Relaxed structures: MgRh6SiAs3

The amount of Cd in MgRh6SiAs3 was varied, by putting it in place of one Mg atom in cells of 66 and 44 atoms. In each cell the atoms and the lattice relaxed.

MgRh6SiAs3 (P-6m2), relaxed in PBEsol:
{"group": "P-6m2", "cell": {"a": 7.183, "c": 3.603}, "sites": [["As", "3k", 0.3754, 0.1877, 0.5], ["Mg", "1a", 0, 0, 0], ["Rh", "3j", 0.5336, 0.0671, 0], ["Rh", "3k", 0.199, 0.3979, 0.5], ["Si", "1c", "1/3", "2/3", 0]]}

MgRh6SiAs3 (P-6m2), relaxed in r2SCAN+SOC:
{"group": "P-6m2", "cell": {"a": 7.219, "c": 3.615}, "sites": [["As", "3k", 0.3729, 0.1865, 0.5], ["Mg", "1a", 0, 0, 0], ["Rh", "3j", 0.5334, 0.0668, 0], ["Rh", "3k", 0.1991, 0.3981, 0.5], ["Si", "1c", "1/3", "2/3", 0]]}

MgRh6SiAs3 (P-6m2), relaxed in HSE06:
{"group": "P-6m2", "cell": {"a": 7.184, "c": 3.586}, "sites": [["As", "3k", 0.3759, 0.1879, 0.5], ["Mg", "1a", 0, 0, 0], ["Rh", "3j", 0.5329, 0.0659, 0], ["Rh", "3k", 0.198, 0.396, 0.5], ["Si", "1c", "1/3", "2/3", 0]]}

Cd substituting for Mg in MgRh6SiAs3 (P-6m2), 16.7% Cd, relaxed in r2SCAN:
{"group": "R32", "cell": {"a": 12.507, "c": 21.712}, "sites": [["As", "18f", 0, 0.8113, 0.0835], ["As", "18f", 0.0003, 0.8142, 0.2499], ["As", "18f", 0.0003, 0.814, 0.4167], ["Cd", "3a", 0, 0, 0], ["Mg", "3b", 0, 0, 0.5], ["Mg", "6c", 0, 0, 0.1661], ["Mg", "6c", 0, 0, 0.3334], ["Rh", "9d", 0, 0.5327, 0], ["Rh", "9e", 0, 0.5331, 0.5], ["Rh", "18f", 0.0001, 0.1986, 0.0832], ["Rh", "18f", 0.0002, 0.5332, 0.1665], ["Rh", "18f", 0.0002, 0.199, 0.75], ["Rh", "18f", 0.0003, 0.1991, 0.5833], ["Rh", "18f", 0.0013, 0.5344, 0.3334], ["Si", "9d", 0, 0.3332, 0], ["Si", "9e", 0, 0.3337, 0.5]]}

Cd substituting for Mg in MgRh6SiAs3 (P-6m2), 16.7% Cd, relaxed in PBEsol:
{"group": "R32", "cell": {"a": 12.438, "c": 21.662}, "sites": [["As", "18f", 0, 0.8103, 0.9167], ["As", "18f", 0.0003, 0.8128, 0.2499], ["As", "18f", 0.0004, 0.8126, 0.4168], ["Cd", "3a", 0, 0, 0], ["Mg", "3b", 0, 0, 0.5], ["Mg", "6c", 0, 0, 0.1661], ["Mg", "6c", 0, 0, 0.3334], ["Rh", "9d", 0, 0.5327, 0], ["Rh", "9e", 0, 0.5331, 0.5], ["Rh", "18f", 0, 0.5332, 0.8334], ["Rh", "18f", 0.0001, 0.1983, 0.083], ["Rh", "18f", 0.0001, 0.1989, 0.75], ["Rh", "18f", 0.0002, 0.199, 0.5832], ["Rh", "18f", 0.0015, 0.5346, 0.3334], ["Si", "9d", 0, 0.3333, 0], ["Si", "9e", 0, 0.3338, 0.5]]}

Cd substituting for Mg in MgRh6SiAs3 (P-6m2), 16.7% Cd, relaxed in r2SCAN+SOC:
{"group": "R32", "cell": {"a": 12.508, "c": 21.712}, "sites": [["As", "18f", 0, 0.8114, 0.0836], ["As", "18f", 0.0003, 0.8142, 0.2499], ["As", "18f", 0.0003, 0.814, 0.4167], ["Cd", "3a", 0, 0, 0], ["Mg", "3b", 0, 0, 0.5], ["Mg", "6c", 0, 0, 0.1662], ["Mg", "6c", 0, 0, 0.3334], ["Rh", "9d", 0, 0.5326, 0], ["Rh", "9e", 0, 0.5331, 0.5], ["Rh", "18f", 0.0001, 0.1986, 0.0832], ["Rh", "18f", 0.0002, 0.199, 0.75], ["Rh", "18f", 0.0002, 0.5331, 0.1665], ["Rh", "18f", 0.0003, 0.1991, 0.5833], ["Rh", "18f", 0.0013, 0.5344, 0.3334], ["Si", "9d", 0, 0.3331, 0], ["Si", "9e", 0, 0.3337, 0.5]]}

Cd substituting for Mg in MgRh6SiAs3 (P-6m2), 16.7% Cd, relaxed in HSE06:
{"group": "R32", "cell": {"a": 12.473, "c": 21.446}, "sites": [["As", "18f", 0, 0.81, 0.0835], ["As", "18f", 0.0003, 0.8126, 0.2499], ["As", "18f", 0.0003, 0.8124, 0.4168], ["Cd", "3a", 0, 0, 0], ["Mg", "3b", 0, 0, 0.5], ["Mg", "6c", 0, 0, 0.1663], ["Mg", "6c", 0, 0, 0.3334], ["Rh", "9d", 0, 0.5324, 0], ["Rh", "9e", 0, 0.5325, 0.5], ["Rh", "18f", 0.0001, 0.197, 0.0831], ["Rh", "18f", 0.0002, 0.1975, 0.7499], ["Rh", "18f", 0.0002, 0.5325, 0.1665], ["Rh", "18f", 0.0003, 0.1975, 0.5835], ["Rh", "18f", 0.0011, 0.5339, 0.3334], ["Si", "9d", 0, 0.3331, 0], ["Si", "9e", 0, 0.3337, 0.5]]}

Cd substituting for Mg in MgRh6SiAs3 (P-6m2), 25% Cd, relaxed in r2SCAN:
{"group": "P-6m2", "cell": {"a": 7.231, "c": 14.441}, "sites": [["As", "6n", 0.3724, 0.1862, 0.3753], ["As", "6n", 0.3763, 0.1882, 0.1258], ["Cd", "1a", 0, 0, 0], ["Mg", "1b", 0, 0, 0.5], ["Mg", "2g", 0, 0, 0.2501], ["Rh", "3j", 0.5337, 0.0673, 0], ["Rh", "3k", 0.5334, 0.0668, 0.5], ["Rh", "6n", 0.1981, 0.3963, 0.125], ["Rh", "6n", 0.1991, 0.3981, 0.3751], ["Rh", "6n", 0.5331, 0.0662, 0.2505], ["Si", "1c", "1/3", "2/3", 0], ["Si", "1d", "1/3", "2/3", 0.5], ["Si", "2h", "1/3", "2/3", 0.2493]]}

Cd substituting for Mg in MgRh6SiAs3 (P-6m2), 25% Cd, relaxed in PBEsol:
{"group": "P-6m2", "cell": {"a": 7.195, "c": 14.39}, "sites": [["As", "6n", 0.3749, 0.1874, 0.3752], ["As", "6n", 0.3782, 0.1891, 0.1255], ["Cd", "1a", 0, 0, 0], ["Mg", "1b", 0, 0, 0.5], ["Mg", "2g", 0, 0, 0.2499], ["Rh", "3j", 0.5337, 0.0675, 0], ["Rh", "3k", 0.5335, 0.067, 0.5], ["Rh", "6n", 0.1979, 0.3957, 0.1248], ["Rh", "6n", 0.1989, 0.3978, 0.375], ["Rh", "6n", 0.5332, 0.0664, 0.2503], ["Si", "1c", "1/3", "2/3", 0], ["Si", "1d", "1/3", "2/3", 0.5], ["Si", "2h", "1/3", "2/3", 0.2492]]}

Cd substituting for Mg in MgRh6SiAs3 (P-6m2), 25% Cd, relaxed in r2SCAN+SOC:
{"group": "P-6m2", "cell": {"a": 7.231, "c": 14.443}, "sites": [["As", "6n", 0.3724, 0.1862, 0.3753], ["As", "6n", 0.3762, 0.1881, 0.1258], ["Cd", "1a", 0, 0, 0], ["Mg", "1b", 0, 0, 0.5], ["Mg", "2g", 0, 0, 0.2501], ["Rh", "3j", 0.5336, 0.0673, 0], ["Rh", "3k", 0.5334, 0.0668, 0.5], ["Rh", "6n", 0.1982, 0.3963, 0.125], ["Rh", "6n", 0.1991, 0.3981, 0.3751], ["Rh", "6n", 0.5331, 0.0662, 0.2505], ["Si", "1c", "1/3", "2/3", 0], ["Si", "1d", "1/3", "2/3", 0.5], ["Si", "2h", "1/3", "2/3", 0.2493]]}

Cd substituting for Mg in MgRh6SiAs3 (P-6m2), 25% Cd, relaxed in HSE06:
{"group": "P-6m2", "cell": {"a": 7.195, "c": 14.329}, "sites": [["As", "6n", 0.3752, 0.1876, 0.3752], ["As", "6n", 0.3788, 0.1894, 0.1256], ["Cd", "1a", 0, 0, 0], ["Mg", "1b", 0, 0, 0.5], ["Mg", "2g", 0, 0, 0.2502], ["Rh", "3j", 0.5334, 0.0668, 0], ["Rh", "3k", 0.5331, 0.0663, 0.5], ["Rh", "6n", 0.1969, 0.3939, 0.1249], ["Rh", "6n", 0.1981, 0.3962, 0.3751], ["Rh", "6n", 0.5329, 0.0658, 0.2504], ["Si", "1c", "1/3", "2/3", 0], ["Si", "1d", "1/3", "2/3", 0.5], ["Si", "2h", "1/3", "2/3", 0.2492]]}
